Relaxed structures from a DFT study of Si(CH3)2(N(C(CH3)(NCH3))(CH3)) adsorbed on Ni(111)

They can include metastable forms and reference structures, such as a clean host or a free molecule. Learned potentials proposed many of the starting structures, and made any amorphous part.

A slab (C6H15N2Ni64Si, net moment 38.4 μB), relaxed in rev-vdW-DF2 with the first 32 atoms held:
88
Lattice="9.8909 0 0 -4.9455 8.5658 0 0 0 25" pbc="T T F"
Ni 0 0 6
Ni 2.473 0 6
Ni 4.946 0 6
Ni 7.418 0 6
Ni -1.236 2.141 6
Ni 1.236 2.141 6
Ni 3.709 2.141 6
Ni 6.182 2.141 6
Ni -2.473 4.283 6
Ni 0 4.283 6
Ni 2.473 4.283 6
Ni 4.946 4.283 6
Ni -3.709 6.424 6
Ni -1.236 6.424 6
Ni 1.236 6.424 6
Ni 3.709 6.424 6
Ni 0 1.428 8.019
Ni 2.473 1.428 8.019
Ni 4.946 1.428 8.019
Ni 7.418 1.428 8.019
Ni -1.236 3.569 8.019
Ni 1.236 3.569 8.019
Ni 3.709 3.569 8.019
Ni 6.182 3.569 8.019
Ni -2.473 5.71 8.019
Ni 0 5.71 8.019
Ni 2.473 5.71 8.019
Ni 4.946 5.71 8.019
Ni -3.709 7.852 8.019
Ni -1.236 7.852 8.019
Ni 1.236 7.852 8.019
Ni 3.709 7.852 8.019
Ni 6.195 0.72 10.017
Ni 8.669 0.717 10.029
Ni 0.009 2.845 10.026
Ni 2.474 2.843 10.03
Ni 4.953 2.843 10.013
Ni -1.229 5.001 10.035
Ni 1.242 4.996 10.022
Ni 3.711 4.997 10.018
Ni 6.189 4.997 10.033
Ni 0 7.134 10.025
Ni 2.48 7.147 10.018
Ni 1.26 0.691 10.055
Ni 3.698 0.69 10.05
Ni 7.433 2.887 10.065
Ni -2.473 7.122 10.056
Ni 4.963 7.13 10.051
Ni 5.001 0.012 11.996
Ni 7.434 0.012 12.025
Ni 1.247 2.125 12.034
Ni 3.72 2.132 12.01
Ni 6.193 2.149 12.018
Ni -1.236 2.154 12.03
Ni 4.893 4.236 11.986
Ni 0.034 4.261 12.006
Ni 2.467 4.267 12.027
Ni 1.262 6.422 12.016
Ni 3.664 6.418 12.012
Ni 9.887 0.002 12.059
Ni -2.457 4.348 12.139
Ni -1.149 6.434 12.097
Ni 6.07 6.378 12.107
Ni -2.432 8.519 12.177
N -2.899 5.599 13.623
C -1.831 6.499 13.949
Si -4.033 8.489 14.108
N -2.251 7.885 14.152
H 5.51 4.341 14.451
H -0.257 8.561 14.473
H 1.571 2.36 14.619
C 6.472 4.785 14.748
H -0.61 4.914 14.723
H 3.429 1.203 14.77
H 4.422 6.497 14.824
C 3.676 0.143 14.888
H 0.136 6.505 14.909
H 7.162 3.966 15.005
C -0.819 5.968 14.954
C 0.976 1.558 15.082
H -0.065 1.916 15.134
C 4.718 7.469 15.234
H 3.803 8.075 15.338
H 6.32 5.415 15.64
H -1.209 6.036 15.988
H -1.266 8.452 15.962
H 1.334 1.393 16.113
H 5.156 7.338 16.239

A slab (C6H15N2Ni64Si, net moment 38.8 μB), relaxed in rev-vdW-DF2 with the first 32 atoms held:
88
Lattice="9.8909 0 0 -4.9455 8.5658 0 0 0 25" pbc="T T F"
Ni 0 0 6
Ni 2.473 0 6
Ni 4.946 0 6
Ni 7.418 0 6
Ni -1.236 2.141 6
Ni 1.236 2.141 6
Ni 3.709 2.141 6
Ni 6.182 2.141 6
Ni -2.473 4.283 6
Ni 0 4.283 6
Ni 2.473 4.283 6
Ni 4.946 4.283 6
Ni -3.709 6.424 6
Ni -1.236 6.424 6
Ni 1.236 6.424 6
Ni 3.709 6.424 6
Ni 0 1.428 8.019
Ni 2.473 1.428 8.019
Ni 4.946 1.428 8.019
Ni 7.418 1.428 8.019
Ni -1.236 3.569 8.019
Ni 1.236 3.569 8.019
Ni 3.709 3.569 8.019
Ni 6.182 3.569 8.019
Ni -2.473 5.71 8.019
Ni 0 5.71 8.019
Ni 2.473 5.71 8.019
Ni 4.946 5.71 8.019
Ni -3.709 7.852 8.019
Ni -1.236 7.852 8.019
Ni 1.236 7.852 8.019
Ni 3.709 7.852 8.019
Ni 3.707 0.709 10.023
Ni 6.185 0.715 10.022
Ni 4.946 2.852 10.024
Ni 7.426 2.852 10.024
Ni -1.234 4.992 10.023
Ni 1.242 4.991 10.017
Ni 3.718 4.992 10.012
Ni 6.185 5.001 10.022
Ni -2.469 7.138 10.022
Ni 0.001 7.135 10.027
Ni 2.479 7.136 10.019
Ni 1.235 0.717 10.092
Ni 8.678 0.703 10.054
Ni 0.019 2.841 10.053
Ni 2.458 2.833 10.059
Ni 4.957 7.155 10.055
Ni 3.734 2.133 12.009
Ni 6.181 2.142 12.031
Ni 8.626 2.155 12.006
Ni -0.004 4.301 11.999
Ni 2.491 4.295 11.995
Ni 4.952 4.28 12.013
Ni 7.42 4.277 12.021
Ni -3.68 6.412 12.047
Ni -1.22 6.413 12.038
Ni 1.24 6.422 12.017
Ni 3.703 6.402 11.997
Ni -2.436 8.532 12.048
Ni 0.017 8.561 12.019
Ni 2.455 8.562 12.004
Ni 1.247 2.147 12.22
Ni 4.923 8.562 12.197
Si -3.354 7.606 14.029
N 0.982 2.208 14.15
N 0.006 0.09 14.302
H 2.37 3.768 14.291
H 3.725 6.95 14.389
H 3.281 0.866 14.694
H 2.875 8.464 14.732
C 0.242 1.369 14.824
C 1.483 3.406 14.836
H 0.735 4.218 14.824
H 5.421 5.407 14.772
C 3.817 7.919 14.901
H -2.733 5.485 15.105
C 6.224 6.069 15.121
H -1.165 7.79 15.147
C -2.026 8.476 15.092
H 1.789 3.189 15.873
H 3.959 7.733 15.978
H 2.53 0.06 16.117
H 8.425 1.591 16.088
C -0.373 1.704 16.154
H 6.025 6.379 16.163
H -0.164 2.733 16.455
H -0.023 1.02 16.944

A slab (C6H15N2Ni64Si, net moment 38.1 μB), relaxed in rev-vdW-DF2 with the first 32 atoms held:
88
Lattice="9.8909 0 0 -4.9455 8.5658 0 0 0 25" pbc="T T F"
Ni 0 0 6
Ni 2.473 0 6
Ni 4.946 0 6
Ni 7.418 0 6
Ni -1.236 2.141 6
Ni 1.236 2.141 6
Ni 3.709 2.141 6
Ni 6.182 2.141 6
Ni -2.473 4.283 6
Ni 0 4.283 6
Ni 2.473 4.283 6
Ni 4.946 4.283 6
Ni -3.709 6.424 6
Ni -1.236 6.424 6
Ni 1.236 6.424 6
Ni 3.709 6.424 6
Ni 0 1.428 8.019
Ni 2.473 1.428 8.019
Ni 4.946 1.428 8.019
Ni 7.418 1.428 8.019
Ni -1.236 3.569 8.019
Ni 1.236 3.569 8.019
Ni 3.709 3.569 8.019
Ni 6.182 3.569 8.019
Ni -2.473 5.71 8.019
Ni 0 5.71 8.019
Ni 2.473 5.71 8.019
Ni 4.946 5.71 8.019
Ni -3.709 7.852 8.019
Ni -1.236 7.852 8.019
Ni 1.236 7.852 8.019
Ni 3.709 7.852 8.019
Ni 1.249 0.709 10.016
Ni 3.719 0.712 10.023
Ni 6.187 0.718 10.037
Ni 8.659 0.707 10.031
Ni -0.002 2.842 10.046
Ni 2.481 2.861 10.016
Ni 4.958 2.858 10.032
Ni 1.239 5.005 10.023
Ni 3.711 5.003 10.009
Ni 6.202 4.976 10.05
Ni -2.471 7.122 10.035
Ni 0.003 7.131 10.027
Ni 4.957 7.12 10.017
Ni 7.429 2.84 10.056
Ni -1.247 4.973 10.059
Ni 2.479 7.169 10.068
Ni 1.295 2.132 12.02
Ni 3.7 2.141 12.012
Ni 0.044 4.281 12.013
Ni 2.478 4.291 12.011
Ni 4.919 4.299 12.033
Ni -1.213 6.413 12.022
Ni 1.251 6.439 12.036
Ni 3.709 6.437 12.015
Ni -4.868 8.512 11.983
Ni -2.45 8.547 12.02
Ni -0.015 8.544 12.014
Ni -1.108 2.09 12.084
Ni 6.11 2.149 12.095
Ni 6.19 6.386 12.074
Ni 7.421 0.069 12.156
Ni 7.448 4.227 12.17
N 7.883 1.336 13.618
C 6.791 2.23 13.921
Si 5.997 5.038 14.049
N 7.226 3.641 14.104
H 9.347 0.018 14.356
H -0.651 3.168 14.617
C 8.465 0.558 14.733
H 3.731 3.969 14.671
H -2.137 6.78 14.746
H 5.635 0.654 14.832
H 4.867 2.243 14.932
H -1.125 4.843 14.925
C 5.828 1.726 14.984
C -1.473 3.806 14.972
C 4.435 4.699 15.092
H 3.905 5.665 15.149
C -3.095 6.398 15.122
H 2.806 8.385 15.135
H -3.791 7.249 15.158
H 8.784 1.223 15.553
H 6.245 1.873 16
H -1.721 3.554 16.019
H 4.721 4.395 16.114
H -2.963 6.025 16.153

A slab (C6H15N2Ni64Si, net moment 38.6 μB), relaxed in rev-vdW-DF2 with the first 32 atoms held:
88
Lattice="9.8909 0 0 -4.9455 8.5658 0 0 0 25" pbc="T T F"
Ni 0 0 6
Ni 2.473 0 6
Ni 4.946 0 6
Ni 7.418 0 6
Ni -1.236 2.141 6
Ni 1.236 2.141 6
Ni 3.709 2.141 6
Ni 6.182 2.141 6
Ni -2.473 4.283 6
Ni 0 4.283 6
Ni 2.473 4.283 6
Ni 4.946 4.283 6
Ni -3.709 6.424 6
Ni -1.236 6.424 6
Ni 1.236 6.424 6
Ni 3.709 6.424 6
Ni 0 1.428 8.019
Ni 2.473 1.428 8.019
Ni 4.946 1.428 8.019
Ni 7.418 1.428 8.019
Ni -1.236 3.569 8.019
Ni 1.236 3.569 8.019
Ni 3.709 3.569 8.019
Ni 6.182 3.569 8.019
Ni -2.473 5.71 8.019
Ni 0 5.71 8.019
Ni 2.473 5.71 8.019
Ni 4.946 5.71 8.019
Ni -3.709 7.852 8.019
Ni -1.236 7.852 8.019
Ni 1.236 7.852 8.019
Ni 3.709 7.852 8.019
Ni 1.242 0.712 10.019
Ni 3.719 0.711 10.028
Ni 6.189 0.715 10.022
Ni 2.479 2.857 10.021
Ni 4.958 2.851 10.023
Ni 1.239 4.994 10.024
Ni 3.719 4.994 10.022
Ni -2.467 7.134 10.017
Ni 0.009 7.135 10.024
Ni 2.48 7.143 10.022
Ni 4.947 7.134 10.011
Ni 8.655 0.733 10.057
Ni -0.013 2.845 10.053
Ni 7.431 2.859 10.092
Ni -1.245 4.982 10.052
Ni 6.207 4.976 10.058
Ni 1.267 2.138 12.004
Ni 3.704 2.138 12.017
Ni 6.16 2.11 12.047
Ni 0.039 4.297 12.005
Ni 2.484 4.284 12.03
Ni 4.931 4.275 12.008
Ni -3.716 6.439 11.995
Ni -1.221 6.442 11.999
Ni 1.247 6.419 12.021
Ni 3.714 6.423 12.011
Ni -4.925 8.544 11.997
Ni -2.462 8.564 12.019
Ni -0.004 8.554 12.038
Ni 2.458 8.555 12.047
Ni -1.201 2.14 12.204
Ni -2.474 4.292 12.218
Si 7.109 1.171 14.027
N -2.224 4.354 14.148
N -1.215 2.252 14.301
H 6.259 5.897 14.269
H 0.052 0.575 14.387
H 0.864 2.109 14.739
H 5.383 2.968 14.682
C -1.48 3.523 14.828
C -2.753 5.541 14.832
H -2.014 6.361 14.843
H 3.328 7.568 14.777
C -0.065 1.539 14.902
H 4.916 1.318 15.14
C 5.764 2.02 15.084
H 1.588 7.604 15.109
C 2.508 8.211 15.124
H 6.81 5.313 15.859
H -0.207 1.346 15.978
H 6.147 2.182 16.109
H 0.203 3.782 16.117
C -0.893 3.859 16.17
H 2.699 8.528 16.166
H -1.139 4.876 16.483
H -1.232 3.153 16.946

A slab (C6H15N2Ni64Si, net moment 38.8 μB), relaxed in rev-vdW-DF2 with the first 32 atoms held:
88
Lattice="9.8909 0 0 -4.9455 8.5658 0 0 0 25" pbc="T T F"
Ni 0 0 6
Ni 2.473 0 6
Ni 4.946 0 6
Ni 7.418 0 6
Ni -1.236 2.141 6
Ni 1.236 2.141 6
Ni 3.709 2.141 6
Ni 6.182 2.141 6
Ni -2.473 4.283 6
Ni 0 4.283 6
Ni 2.473 4.283 6
Ni 4.946 4.283 6
Ni -3.709 6.424 6
Ni -1.236 6.424 6
Ni 1.236 6.424 6
Ni 3.709 6.424 6
Ni 0 1.428 8.019
Ni 2.473 1.428 8.019
Ni 4.946 1.428 8.019
Ni 7.418 1.428 8.019
Ni -1.236 3.569 8.019
Ni 1.236 3.569 8.019
Ni 3.709 3.569 8.019
Ni 6.182 3.569 8.019
Ni -2.473 5.71 8.019
Ni 0 5.71 8.019
Ni 2.473 5.71 8.019
Ni 4.946 5.71 8.019
Ni -3.709 7.852 8.019
Ni -1.236 7.852 8.019
Ni 1.236 7.852 8.019
Ni 3.709 7.852 8.019
Ni 3.713 0.712 10.018
Ni 6.19 0.715 10.028
Ni 8.663 0.719 10.023
Ni 4.952 2.856 10.024
Ni 7.428 2.852 10.022
Ni 3.713 4.992 10.024
Ni 6.194 4.992 10.023
Ni -2.471 7.132 10.012
Ni 0.006 7.134 10.019
Ni 2.482 7.134 10.022
Ni 4.953 7.138 10.023
Ni 1.237 0.737 10.056
Ni 2.462 2.845 10.053
Ni 0.015 2.855 10.093
Ni -1.215 4.977 10.057
Ni 1.227 4.981 10.053
Ni 3.739 2.136 12.002
Ni 6.175 2.134 12.037
Ni 8.622 2.127 12.049
Ni 2.51 4.298 12.005
Ni 4.951 4.286 12.021
Ni 7.408 4.264 12.046
Ni -3.704 6.42 12.012
Ni -1.24 6.44 11.997
Ni 1.253 6.441 12.001
Ni 3.721 6.425 12.031
Ni -2.457 8.542 11.995
Ni 4.938 8.549 12.005
Ni 0.01 8.564 12.018
Ni 2.473 8.553 12.018
Ni 1.252 2.126 12.217
Ni 0.021 4.303 12.205
Si -1.613 3.448 14.029
N 1.418 2.297 14.15
H 2.038 0.301 14.264
N 0.12 4.234 14.302
H -0.667 6.184 14.383
H 8.942 1.041 14.671
H 1.065 6.092 14.74
C 2.169 1.235 14.834
C 1.076 3.356 14.832
H -2.872 5.555 14.794
H 3.249 1.459 14.858
C 0.099 5.588 14.901
H 7.285 1.48 15.13
C 8.322 1.851 15.076
H 6.155 4.043 15.12
C 7.149 4.52 15.137
H 1.795 1.061 15.856
H -0.143 5.567 15.977
H 8.656 2.093 16.103
H 2.155 4.664 16.133
C 1.653 3.685 16.18
H -2.372 4.516 16.178
H 2.393 2.949 16.501
H 0.866 3.76 16.947
